Relaxed structures: Mo0.5W0.5Te2 on HfNBr

In the stack, the two sheets are strained by up to about 3% to share a cell.

The stack (Br26Hf26Mo6N26Te24W6), relaxed in r2SCAN+rVV10:
114
Lattice="12.6373 0 0 -6.3187 10.9444 0 0 0 27.8289" pbc="T T F"
Br 1.944 0.561 6.929
Br 11.179 1.403 6.928
Br 7.777 2.245 6.929
Br 4.375 3.086 6.929
Br 0.973 3.928 6.929
Br -2.43 4.771 6.929
Br 6.804 5.612 6.929
Br 3.402 6.454 6.929
Br 0 7.296 6.929
Br -3.403 8.138 6.929
Br 5.833 8.98 6.928
Br 2.431 9.823 6.929
Br -0.972 10.664 6.929
Hf 0 0 8.927
Hf 9.234 0.842 8.929
Hf 5.833 1.684 8.929
Hf 2.43 2.527 8.929
Hf -0.973 3.368 8.929
Hf 8.263 4.209 8.929
Hf 4.861 5.051 8.929
Hf 1.458 5.893 8.929
Hf -1.943 6.735 8.929
Hf 7.292 7.576 8.928
Hf 3.888 8.418 8.928
Hf 0.486 9.26 8.929
Hf -2.915 10.103 8.928
N 7.29 0.28 9.396
N 3.889 1.124 9.394
N 0.486 1.965 9.394
N 9.721 2.805 9.395
N 6.319 3.648 9.396
N 2.917 4.491 9.396
N -0.486 5.331 9.395
N 8.75 6.172 9.395
N 5.347 7.015 9.394
N 1.944 7.857 9.395
N -1.458 8.699 9.395
N -4.86 9.541 9.393
N 4.373 10.383 9.394
N -0.001 0 11.125
N 9.233 0.841 11.129
N 5.833 1.685 11.13
N 2.43 2.528 11.129
N -0.973 3.368 11.13
N 8.263 4.208 11.13
N 4.861 5.05 11.129
N 1.458 5.893 11.131
N -1.942 6.735 11.13
N 7.293 7.575 11.127
N 3.888 8.417 11.128
N 0.486 9.26 11.13
N -2.915 10.104 11.127
Hf 7.29 0.28 11.596
Hf 3.888 1.124 11.594
Hf 0.486 1.964 11.593
Hf 9.721 2.806 11.596
Hf 6.319 3.648 11.597
Hf 2.917 4.49 11.597
Hf -0.486 5.332 11.598
Hf 8.75 6.173 11.595
Hf 5.347 7.015 11.593
Hf 1.944 7.857 11.597
Hf -1.458 8.7 11.596
Hf -4.86 9.542 11.59
Hf 4.374 10.383 11.592
Br 1.937 0.566 13.584
Br 11.173 1.397 13.59
Br 7.776 2.243 13.604
Br 4.372 3.09 13.602
Br 0.965 3.929 13.601
Br -2.428 4.772 13.602
Br 6.813 5.613 13.596
Br 3.407 6.45 13.6
Br 0.002 7.298 13.606
Br -3.396 8.147 13.588
Br 5.837 8.975 13.581
Br 2.431 9.813 13.597
Br -0.974 10.67 13.599
Te 2.421 0.165 17.283
Te 8.736 0.175 17.273
Te -0.738 1.999 17.276
Te 5.576 1.991 17.267
Te 2.421 3.819 17.273
Te 8.736 3.819 17.271
Te -0.742 5.641 17.266
Te 5.568 5.643 17.27
Te -3.906 7.46 17.281
Te 2.413 7.47 17.273
Te -0.745 9.284 17.27
Te 5.57 9.295 17.284
Mo 0.307 0.172 19.038
Mo 6.623 0.169 19.031
W 3.478 1.994 19.033
W 9.793 1.996 19.032
Mo 0.308 3.821 19.034
Mo 6.622 3.818 19.03
W -2.841 5.639 19.033
W 3.474 5.644 19.033
Mo 0.304 7.464 19.033
Mo 6.62 7.464 19.037
W -2.843 9.286 19.036
W 3.469 9.293 19.035
Te 2.419 0.17 20.793
Te 8.734 0.172 20.791
Te -0.745 1.996 20.796
Te 5.576 1.994 20.793
Te 2.418 3.819 20.79
Te 8.735 3.818 20.789
Te -0.743 5.642 20.795
Te 5.574 5.64 20.795
Te -3.901 7.464 20.792
Te 2.416 7.466 20.791
Te -0.744 9.29 20.794
Te 5.572 9.291 20.797
